Relaxed crystal structures

SrGe3SiO9 (P321), relaxed in HSE06:
{"group": "P321", "cell": {"a": 11.355, "c": 4.704}, "sites": [["Sr", "3e", 0.3243, 0, 0], ["Ge", "1a", 0, 0, 0], ["Ge", "2d", "1/3", "2/3", 0.1066], ["Si", "3f", 0.82, 0, 0.5], ["Ge", "6g", 0.1497, 0.6626, 0.5963], ["O", "3f", 0.5146, 0, 0.5], ["O", "6g", 0.0705, 0.1541, 0.2459], ["O", "6g", 0.1074, 0.7893, 0.6819], ["O", "6g", 0.1786, 0.5826, 0.8809], ["O", "6g", 0.2457, 0.5112, 0.3304]]}

Al2Ge3O9 (P2/m), relaxed in HSE06:
{"group": "P2/m", "cell": {"a": 18.781, "b": 2.88, "c": 9.913, "beta": 96.47}, "sites": [["Ge", "1b", 0, 0.5, 0], ["Ge", "2m", 0.0529, 0, 0.7101], ["Ge", "2n", 0.1034, 0.5, 0.4226], ["Ge", "1e", 0.5, 0.5, 0], ["Ge", "2m", 0.4456, 0, 0.2859], ["Ge", "2n", 0.3963, 0.5, 0.5781], ["Ge", "2m", 0.3444, 0, 0.8654], ["Al", "2m", 0.1527, 0, 0.1483], ["Al", "2n", 0.2932, 0.5, 0.1393], ["Al", "2n", 0.1919, 0.5, 0.8655], ["Al", "2m", 0.2564, 0, 0.4234], ["O", "2m", 0.0625, 0, 0.0477], ["O", "2n", 0.0316, 0.5, 0.8206], ["O", "2n", 0.0781, 0.5, 0.6028], ["O", "2m", 0.0406, 0, 0.3803], ["O", "2m", 0.1683, 0, 0.4721], ["O", "2n", 0.1337, 0.5, 0.2541], ["O", "2n", 0.1915, 0.5, 0.0452], ["O", "2m", 0.1494, 0, 0.8001], ["O", "2n", 0.3837, 0.5, 0.2406], ["O", "2n", 0.5083, 0.5, 0.3376], ["O", "2m", 0.4159, 0, 0.4662], ["O", "2m", 0.372, 0, 0.6859], ["O", "2n", 0.4065, 0.5, 0.9081], ["O", "2n", 0.2796, 0.5, 0.8144], ["O", "2m", 0.3125, 0, 0.0332], ["O", "2m", 0.2555, 0, 0.2433], ["O", "2n", 0.2988, 0.5, 0.4893], ["O", "2m", 0.4761, 0, 0.1089]]}

Ba2Ge5Si3O18 (P-6), relaxed in HSE06:
{"group": "P-6", "cell": {"a": 6.695, "c": 9.767}, "sites": [["Ba", "2i", "2/3", "1/3", 0.247], ["Ge", "2h", "1/3", "2/3", 0.242], ["Ge", "3k", 0.6916, 0.9092, 0.5], ["Si", "3j", 0.0821, 0.2915, 0], ["O", "3j", 0.2555, 0.1845, 0], ["O", "3k", 0.8002, 0.7199, 0.5], ["O", "6l", 0.0993, 0.4319, 0.1371], ["O", "6l", 0.5513, 0.9092, 0.3515]]}

SrGe3SiO9 (P3), relaxed in HSE06:
{"group": "P3", "cell": {"a": 11.307, "c": 4.716}, "sites": [["Sr", "3d", 0.3273, -0.0046, 0], ["Ge", "1a", 0, 0, 0.002], ["Ge", "1b", "1/3", "2/3", 0.1138], ["Ge", "1c", "2/3", "1/3", 0.8994], ["Ge", "3d", 0.8187, 0.0003, 0.5011], ["Ge", "3d", 0.6589, 0.1483, 0.4026], ["Si", "3d", 0.1469, 0.6592, 0.604], ["O", "3d", 0.007, 0.5221, 0.5013], ["O", "3d", 0.0616, 0.1557, 0.2385], ["O", "3d", 0.1551, 0.0615, 0.7651], ["O", "3d", 0.1083, 0.7769, 0.6999], ["O", "3d", 0.788, 0.1136, 0.2935], ["O", "3d", 0.1798, 0.5916, 0.8754], ["O", "3d", 0.5742, 0.1797, 0.1315], ["O", "3d", 0.2522, 0.7397, 0.3463], ["O", "3d", 0.5098, 0.2516, 0.6796]]}

BaGe3SiO9 (P3), relaxed in HSE06:
{"group": "P3", "cell": {"a": 11.562, "c": 4.71}, "sites": [["Ba", "3d", 0.331, -0.0063, 0], ["Ge", "1a", 0, 0, 0.0004], ["Ge", "1b", "1/3", "2/3", 0.1055], ["Ge", "1c", "2/3", "1/3", 0.9086], ["Ge", "3d", 0.8196, 0.0009, 0.4993], ["Ge", "3d", 0.6616, 0.1479, 0.4124], ["Si", "3d", 0.1473, 0.6631, 0.5944], ["O", "3d", 0.0077, 0.5286, 0.4995], ["O", "3d", 0.0642, 0.1529, 0.2359], ["O", "3d", 0.1528, 0.0644, 0.7661], ["O", "3d", 0.1096, 0.779, 0.6836], ["O", "3d", 0.7895, 0.1156, 0.3063], ["O", "3d", 0.1832, 0.6023, 0.8683], ["O", "3d", 0.5825, 0.1819, 0.1392], ["O", "3d", 0.2535, 0.7386, 0.3397], ["O", "3d", 0.5124, 0.2539, 0.6874]]}

Sr3Ge7Si5O27 (P1), relaxed in HSE06:
{"group": "P1", "cell": {"a": 11.205, "b": 11.23, "c": 4.681, "alpha": 89.92, "beta": 90.27, "gamma": 119.68}, "sites": [["Sr", "1a", 0.329, 0, 0], ["Sr", "1a", -0.0025, 0.3422, -0.0332], ["Sr", "1a", 0.6736, 0.686, -0.0326], ["Ge", "1a", 0.0035, 0.0143, -0.0257], ["Ge", "1a", 0.338, 0.6792, 0.0807], ["Ge", "1a", 0.6705, 0.353, 0.866], ["Ge", "1a", 0.8211, 0.0182, 0.4681], ["Ge", "1a", 0.0034, 0.831, 0.4763], ["Ge", "1a", 0.1853, 0.1966, 0.4778], ["Ge", "1a", 0.6605, 0.1708, 0.3757], ["Si", "1a", 0.1511, 0.6733, 0.5733], ["Si", "1a", 0.344, 0.4989, 0.5783], ["Si", "1a", 0.5157, 0.8709, 0.5698], ["Si", "1a", 0.4879, 0.3558, 0.3555], ["Si", "1a", 0.8601, 0.5308, 0.3838], ["O", "1a", 0.5161, 1.0109, 0.4661], ["O", "1a", 0.0063, 0.5406, 0.47], ["O", "1a", 0.4771, 0.4865, 0.4763], ["O", "1a", 0.0647, 0.1701, 0.2111], ["O", "1a", 0.8467, 0.9205, 0.2099], ["O", "1a", 0.0972, 0.9508, 0.2127], ["O", "1a", 0.1603, 0.0753, 0.7397], ["O", "1a", 0.9091, 0.8573, 0.7393], ["O", "1a", 0.9424, 0.1089, 0.7351], ["O", "1a", 0.1162, 0.7934, 0.6773], ["O", "1a", 0.2225, 0.3454, 0.6793], ["O", "1a", 0.6723, 0.9103, 0.6719], ["O", "1a", 0.7899, 0.1326, 0.2622], ["O", "1a", 0.3327, 0.2331, 0.2717], ["O", "1a", 0.8922, 0.6829, 0.2711], ["O", "1a", 0.1834, 0.601, 0.8402], ["O", "1a", 0.4169, 0.6033, 0.8441], ["O", "1a", 0.412, 0.833, 0.8388], ["O", "1a", 0.5771, 0.1931, 0.082], ["O", "1a", 0.5879, 0.4303, 0.0858], ["O", "1a", 0.8146, 0.4169, 0.1332], ["O", "1a", 0.2539, 0.7529, 0.3094], ["O", "1a", 0.266, 0.5264, 0.3156], ["O", "1a", 0.4932, 0.7647, 0.3124], ["O", "1a", 0.7564, 0.2737, 0.6633], ["O", "1a", 0.53, 0.2803, 0.5985], ["O", "1a", 0.7613, 0.512, 0.6516]]}

Ba3Ge8Si4O27 (C2), relaxed in HSE06:
{"group": "C2", "cell": {"a": 20.05, "b": 11.475, "c": 4.693, "beta": 90.02}, "sites": [["Ba", "2a", 0, 0.333, 0], ["Ba", "4c", 0.1663, 0.8295, 0.0039], ["Ge", "2a", 0, -0.0007, 0], ["Ge", "4c", 0.3297, -0.0029, 0.0983], ["Ge", "2b", 0, 0.8169, 0.5], ["Ge", "4c", 0.4089, 0.5898, 0.4985], ["Ge", "4c", 0.0765, 0.5817, 0.4142], ["Si", "4c", 0.3305, 0.8124, 0.6012], ["Si", "4c", 0.2398, 0.0944, 0.5858], ["O", "2b", 0, 0.5115, 0.5], ["O", "4c", 0.2667, 0.733, 0.498], ["O", "4c", 0.0765, 0.9874, 0.2348], ["O", "4c", 0.9556, 0.8906, 0.2352], ["O", "4c", 0.9673, 0.121, 0.2345], ["O", "4c", 0.3908, 0.721, 0.6869], ["O", "4c", 0.1651, 0.0506, 0.6888], ["O", "4c", 0.0563, 0.7265, 0.3088], ["O", "4c", 0.2963, 0.8768, 0.8711], ["O", "4c", 0.2931, 0.1053, 0.8432], ["O", "4c", 0.0924, 0.4936, 0.1214], ["O", "4c", 0.3658, 0.8881, 0.3515], ["O", "4c", 0.2531, 0.0062, 0.3219], ["O", "4c", 0.1311, 0.6178, 0.6892]]}

Ca3Ge7Si5O27 (P1), relaxed in HSE06:
{"group": "P1", "cell": {"a": 10.949, "b": 10.933, "c": 4.711, "alpha": 89.88, "beta": 90.93, "gamma": 119.2}, "sites": [["Ca", "1a", 0.329, 0, 0], ["Ca", "1a", -0.0224, 0.3338, -0.0888], ["Ca", "1a", 0.6849, 0.7053, -0.0924], ["Ge", "1a", 0.0039, 0.0273, -0.0808], ["Ge", "1a", 0.345, 0.6948, 0.0247], ["Ge", "1a", 0.6724, 0.3645, 0.8061], ["Ge", "1a", 0.8198, 0.0376, 0.406], ["Ge", "1a", 0.0025, 0.8436, 0.4249], ["Ge", "1a", 0.1847, 0.2092, 0.4285], ["Ge", "1a", 0.6585, 0.2013, 0.3149], ["Si", "1a", 0.1583, 0.6853, 0.5141], ["Si", "1a", 0.3532, 0.5162, 0.5304], ["Si", "1a", 0.5165, 0.8928, 0.5141], ["Si", "1a", 0.4892, 0.3695, 0.2663], ["Si", "1a", 0.8638, 0.5422, 0.3433], ["O", "1a", 0.5133, 0.0321, 0.3983], ["O", "1a", 0.0148, 0.551, 0.3904], ["O", "1a", 0.486, 0.5002, 0.4192], ["O", "1a", 0.0638, 0.1868, 0.1556], ["O", "1a", 0.845, 0.9334, 0.1542], ["O", "1a", 0.0994, 0.9617, 0.1594], ["O", "1a", 0.1598, 0.0828, 0.6842], ["O", "1a", 0.9036, 0.8669, 0.6857], ["O", "1a", 0.9469, 0.129, 0.6735], ["O", "1a", 0.1144, 0.8011, 0.6278], ["O", "1a", 0.2309, 0.361, 0.6347], ["O", "1a", 0.6755, 0.934, 0.6243], ["O", "1a", 0.7884, 0.1537, 0.1963], ["O", "1a", 0.3311, 0.2399, 0.2186], ["O", "1a", 0.8859, 0.6918, 0.2165], ["O", "1a", 0.1888, 0.6087, 0.7808], ["O", "1a", 0.434, 0.6243, 0.7929], ["O", "1a", 0.4101, 0.8521, 0.7804], ["O", "1a", 0.5635, 0.1997, -0.0031], ["O", "1a", 0.5805, 0.4463, -0.0108], ["O", "1a", 0.7976, 0.4112, 0.1188], ["O", "1a", 0.2583, 0.7725, 0.25], ["O", "1a", 0.2742, 0.5438, 0.2656], ["O", "1a", 0.5008, 0.7857, 0.2583], ["O", "1a", 0.7663, 0.2844, 0.6273], ["O", "1a", 0.5572, 0.3006, 0.4824], ["O", "1a", 0.7802, 0.5332, 0.629]]}

Sr3Ge7Si5O27 (P1), relaxed in HSE06:
{"group": "P1", "cell": {"a": 6.648, "b": 6.491, "c": 14.445, "alpha": 91, "beta": 88.8, "gamma": 119.54}, "sites": [["Sr", "1a", 0.6667, 0.3333, 0.165], ["Sr", "1a", 0.6781, 0.3817, 0.5018], ["Sr", "1a", 0.6488, 0.3251, 0.8044], ["Ge", "1a", 0.3338, 0.6665, 0.1719], ["Ge", "1a", 0.3313, 0.6802, 0.5052], ["Ge", "1a", 0.3406, 0.6677, 0.8465], ["Ge", "1a", 0.7026, 0.9294, 0.3405], ["Ge", "1a", 0.142, 0.328, 0.6893], ["Ge", "1a", 0.6564, 0.8125, 0.6821], ["Ge", "1a", 0.1649, 0.8326, 0.6909], ["Si", "1a", 0.0807, 0.2918, 0.0101], ["Si", "1a", 0.7109, 0.7859, 0.0054], ["Si", "1a", 0.2105, 0.9167, 0.0112], ["Si", "1a", 0.223, 0.3044, 0.3366], ["Si", "1a", 0.0756, 0.7814, 0.3418], ["O", "1a", 0.2563, 0.1869, 0.0157], ["O", "1a", 0.8131, 0.0718, 0.0108], ["O", "1a", 0.9308, 0.7373, 0.0107], ["O", "1a", 0.0867, 0.4425, 0.1001], ["O", "1a", 0.5529, 0.6438, 0.0925], ["O", "1a", 0.3457, 0.9092, 0.1004], ["O", "1a", 0.1213, 0.419, 0.9119], ["O", "1a", 0.5946, 0.6874, 0.905], ["O", "1a", 0.3236, 0.8975, 0.9141], ["O", "1a", 0.8052, 0.7261, 0.3439], ["O", "1a", 0.9467, 0.2157, 0.3394], ["O", "1a", 0.2482, 0.0664, 0.3408], ["O", "1a", 0.5726, 0.9214, 0.2369], ["O", "1a", 0.3499, 0.4321, 0.2403], ["O", "1a", 0.0986, 0.658, 0.2479], ["O", "1a", 0.548, 0.9467, 0.4352], ["O", "1a", 0.3654, 0.466, 0.4238], ["O", "1a", 0.0826, 0.6518, 0.4352], ["O", "1a", 0.2327, 0.1217, 0.7263], ["O", "1a", 0.8395, 0.1248, 0.6971], ["O", "1a", 0.8535, 0.6974, 0.6881], ["O", "1a", 0.1271, 0.422, 0.578], ["O", "1a", 0.5804, 0.703, 0.5691], ["O", "1a", 0.2995, 0.8949, 0.5819], ["O", "1a", 0.4594, 0.9029, 0.7525], ["O", "1a", 0.439, 0.5297, 0.7465], ["O", "1a", 0.0846, 0.5536, 0.7588]]}
